Relaxed structures from a DFT study of a free-standing (101) film of 8 cation layers cut from non-polar orthorhombic (Pbcn) ZrO2; indexed on a 5.0 × 5.6 × 5.2 Å cell, with 3 H2O taken up on each face per 41 Å² cell

They can include metastable forms, forms that only their symmetry keeps from distorting, and reference structures, such as a clean host or a free molecule. Many lattices were held, and may come from another functional. Learned potentials proposed many of the starting structures, and made any amorphous part.

A film (12 H, 38 O and 16 Zr atoms), relaxed in r2SCAN+rVV10:
66
Lattice="5.615 0 0 0 7.2216 0 0 0 31.6" pbc="T T F"
H 1.101 5.179 6.977
H 1.783 2.731 7.575
H 5.086 2.767 7.645
O 1.042 4.552 7.701
H 3.873 1.803 7.878
O 4.866 1.843 7.852
O 2.113 1.946 8.052
H 3.027 6.757 8.425
H 2.907 3.198 9.017
O 2.521 6.761 9.245
O 5.414 6.683 9.48
Zr 0.825 1.243 9.558
O 3.055 3.879 9.71
Zr 1.056 5.064 9.708
O 0.323 3.239 9.963
O 4.828 1.325 11.059
Zr 3.756 6.823 11.104
O 2.082 1.22 11.152
Zr 4.247 3.249 11.307
O 4.993 5.177 11.543
O 2.09 5.507 11.481
O 0.216 3.084 12.929
O 3.004 3.171 12.934
O 3.361 0.076 13.129
Zr 1.549 1.469 13.144
Zr 1.043 4.991 13.173
O 0.522 6.997 13.441
O 5.01 5.014 14.596
Zr 3.927 3.305 14.816
O 2.239 4.883 14.795
Zr 4.428 6.996 14.833
O 2.331 1.772 15.036
O 5.136 1.686 15.169
O 0.49 6.828 16.407
O 3.289 6.754 16.548
Zr 1.184 1.522 16.747
Zr 1.703 5.212 16.746
O 3.393 3.651 16.77
O 0.609 3.512 16.978
O 5.087 1.522 18.129
Zr 4.573 3.526 18.409
O 2.253 1.233 18.454
Zr 4.045 7.062 18.452
O 2.594 5.357 18.643
O 5.372 5.445 18.675
O 0.627 3.35 19.974
O 3.52 3.033 20.111
Zr 1.335 5.283 20.248
O 3.516 0.067 20.443
Zr 1.834 1.72 20.475
O 0.762 7.211 20.509
O 5.309 5.273 21.674
Zr 4.501 3.47 21.906
O 2.49 4.588 21.871
Zr 4.792 0.061 22.024
O 0.162 1.88 22.067
O 3.053 1.732 22.335
H 2.303 4.983 22.73
H 2.531 1.754 23.145
O 3.695 6.633 23.649
O 1.01 6.882 23.647
H 2.013 6.831 23.654
O 4.335 3.902 23.911
H 3.909 5.732 23.968
H 0.701 6.241 24.297
H 4.203 3.273 24.623

A film (12 H, 38 O and 16 Zr atoms), relaxed in r2SCAN+rVV10:
66
Lattice="5.615 0 0 0 7.2216 0 0 0 31.6" pbc="T T F"
H 0.88 5.215 7.013
H 1.653 2.757 7.588
H 4.992 2.861 7.682
O 0.861 4.584 7.735
H 3.781 1.882 7.893
O 4.771 1.932 7.868
O 1.998 1.99 8.083
H 2.88 6.826 8.439
H 2.776 3.234 9.01
O 2.384 6.814 9.265
O 5.282 6.74 9.497
Zr 0.692 1.298 9.587
O 2.941 3.925 9.691
Zr 0.931 5.124 9.74
O 0.225 3.294 10.013
O 4.636 1.409 11.025
Zr 3.635 6.877 11.111
O 1.894 1.215 11.213
Zr 4.117 3.345 11.303
O 4.913 5.241 11.546
O 2.021 5.505 11.501
O 2.889 3.204 12.946
O 0.088 3.124 12.964
O 3.293 0.1 13.135
Zr 1.444 1.516 13.212
Zr 0.985 5.007 13.207
O 0.471 7.007 13.46
O 4.926 5.06 14.598
Zr 3.921 3.312 14.786
O 2.155 4.86 14.841
Zr 4.371 7.049 14.822
O 2.38 1.739 15.053
O 5.19 1.7 15.131
O 0.43 6.812 16.469
O 3.24 6.772 16.547
Zr 1.248 1.463 16.778
O 3.463 3.651 16.76
Zr 1.698 5.199 16.815
O 0.692 3.452 17.001
O 5.149 1.504 18.143
Zr 4.634 3.504 18.393
Zr 4.174 6.997 18.389
O 2.327 1.191 18.465
O 5.529 5.387 18.637
O 2.729 5.307 18.654
O 3.598 3.005 20.1
O 0.705 3.273 20.053
Zr 1.5 5.17 20.296
O 3.719 0.072 20.388
Zr 1.981 1.636 20.489
O 0.976 7.105 20.569
O 5.395 5.218 21.59
Zr 4.686 3.389 21.86
O 2.678 4.589 21.907
Zr 4.925 7.214 22.012
O 0.334 1.772 22.102
O 3.233 1.698 22.334
H 2.842 5.279 22.589
H 2.737 1.689 23.16
O 3.622 6.522 23.518
O 0.851 6.587 23.729
H 1.841 6.636 23.705
O 4.751 3.925 23.865
H 0.631 5.658 23.918
H 3.966 5.754 24.011
H 4.731 3.293 24.587
